Relaxed structures from a DFT study of Sr in place of Hf at the 180° domain wall on (010) in polar orthorhombic (Pca21) Hf0.5Zr0.5O2

They can include metastable forms and reference structures, such as a clean host or a free molecule. Learned potentials proposed many of the starting structures, and made any amorphous part.

The defect with the wall at one place (Hf27O112SrZr28, charge -2), relaxed in r2SCAN+rVV10:
168
Lattice="5.0629 5.2509 0 -5.0629 5.2509 0 0.001 0.0001 35.2089" pbc="T T T"
O -1.214 1.372 0.23
O -3.761 6.499 0.232
O 1.301 6.499 0.232
O -1.214 6.623 0.23
Hf 0.083 2.8 1.152
Zr -2.45 5.071 1.157
Zr 2.613 5.071 1.157
Hf 0.083 8.05 1.152
O -3.098 3.264 2.101
O 1.965 3.264 2.101
O -0.557 4.555 2.129
O -0.557 9.806 2.129
O -0.545 1.927 2.87
O -3.09 5.895 2.894
O 1.973 5.895 2.894
O -0.545 7.178 2.87
Zr -2.428 7.702 3.849
Zr 2.635 7.702 3.849
Hf 0.104 0.166 3.855
Hf 0.104 5.417 3.855
O -1.149 3.848 4.798
O -3.696 4.014 4.795
O 1.367 4.014 4.796
O -1.149 9.098 4.797
O -1.161 1.222 5.205
O -1.161 6.472 5.205
O -3.708 6.64 5.208
O 1.355 6.64 5.208
Hf 0.099 2.788 6.187
Zr -2.433 5.077 6.195
Zr 2.631 5.077 6.195
Hf 0.099 8.039 6.186
O -3.12 3.28 7.131
O 1.942 3.281 7.133
O -0.58 4.536 7.159
O -0.577 9.789 7.157
O -0.594 1.902 7.855
O -3.141 5.915 7.879
O 1.924 5.916 7.878
O -0.597 7.152 7.852
Hf 0.083 0.158 8.889
Hf 0.084 5.41 8.888
Zr -2.449 7.703 8.884
Zr 2.616 7.707 8.884
O -1.157 3.84 9.817
O -3.701 4.022 9.805
O 1.359 4.022 9.81
O -1.158 9.087 9.804
O 1.331 1.388 10.22
O -1.188 6.465 10.209
O 3.876 6.472 10.209
O 1.33 6.641 10.212
Hf 0.083 2.788 11.224
Zr -2.45 5.075 11.239
Zr 2.62 5.076 11.234
Hf 0.083 8.04 11.223
O -3.131 3.269 12.136
O 1.933 3.273 12.136
O -0.568 9.81 12.139
O -0.597 4.534 12.183
O -0.615 1.899 12.873
O -3.169 5.899 12.915
O 1.885 5.917 12.893
O -0.636 7.133 12.853
Hf 0.036 0.147 13.938
Hf 0.05 5.426 13.928
Zr -2.501 7.692 13.919
Zr 2.585 7.707 13.923
O -1.222 9.1 14.685
O -1.207 3.872 14.841
O -3.748 3.988 14.83
O 1.309 3.997 14.813
O 3.827 6.499 15.214
O 1.304 6.635 15.236
O 1.295 1.354 15.292
O -1.211 6.52 15.251
Hf 0.053 8.065 16.241
Hf 0.053 2.809 16.256
Zr -2.44 5.078 16.276
Zr 2.556 5.058 16.254
O 4.356 4.531 16.94
O -0.495 4.653 17.129
O 1.894 3.268 17.215
O -3.207 3.365 17.241
O -0.739 2.094 17.88
O -2.777 5.949 18.002
O 1.945 5.914 17.994
O -0.468 7.294 18.04
Sr 0.091 0.101 18.898
Hf 0.062 5.436 18.947
Zr -2.433 7.712 19.002
Zr 2.595 7.7 18.993
O -1.15 3.916 19.9
O 1.329 4.018 19.929
O -3.627 3.871 20.081
O -1.25 9.001 20.118
O -1.138 6.463 20.371
O 1.32 6.563 20.372
O -1.259 1.393 20.515
O -3.627 6.699 20.461
Hf 0.088 2.804 21.283
Zr -2.436 5.079 21.296
Zr 2.634 5.084 21.303
Hf 0.116 8.017 21.322
O 1.933 3.325 22.349
O -0.569 4.554 22.321
O -0.529 9.82 22.333
O -3.107 3.288 22.382
O -0.499 1.961 23.119
O -3.06 5.89 23.121
O 1.984 5.897 23.111
O -0.548 7.185 23.09
Hf 0.123 0.181 24.002
Hf 0.112 5.424 24
Zr -2.435 7.703 23.992
Zr 2.657 7.696 24.013
O -3.717 3.888 25.007
O 1.34 3.892 25.001
O -1.169 3.994 24.995
O -1.173 9.238 24.985
O -1.135 6.492 25.445
O -3.681 6.637 25.449
O 1.376 6.628 25.441
O -1.132 1.234 25.459
Hf 0.073 2.801 26.323
Zr -2.458 5.08 26.321
Zr 2.606 5.074 26.32
Hf 0.07 8.051 26.316
O -1.807 3.274 27.316
O -1.808 8.524 27.316
O 0.715 4.548 27.352
O -4.351 4.55 27.35
O 0.678 1.938 28.091
O -1.841 5.891 28.115
O 3.219 5.889 28.116
O 0.678 7.188 28.087
Hf 0.028 0.171 29.024
Hf 0.03 5.423 29.024
Zr -2.501 7.701 29.013
Zr 2.561 7.7 29.011
O 1.298 3.858 30.012
O -1.219 4.008 30.006
O 3.844 4.008 30.007
O 1.298 9.109 30.011
O -1.239 1.387 30.433
O -3.784 6.48 30.43
O 1.278 6.481 30.429
O -1.238 6.638 30.433
Hf 0.029 2.794 31.35
Zr -2.502 5.078 31.354
Zr 2.561 5.078 31.354
Hf 0.03 8.045 31.35
O -1.842 3.273 32.325
O -4.388 4.553 32.349
O 0.675 4.553 32.349
O -1.842 8.524 32.325
O 0.678 1.935 33.093
O -1.844 5.888 33.121
O 3.218 5.888 33.121
O 0.678 7.186 33.093
Zr -2.49 7.696 34.047
Zr 2.573 7.696 34.047
Hf 0.04 0.175 34.053
Hf 0.04 5.426 34.053
O -1.18 3.875 34.988
O -3.728 3.996 34.991
O 1.335 3.996 34.991
O -1.18 9.126 34.988
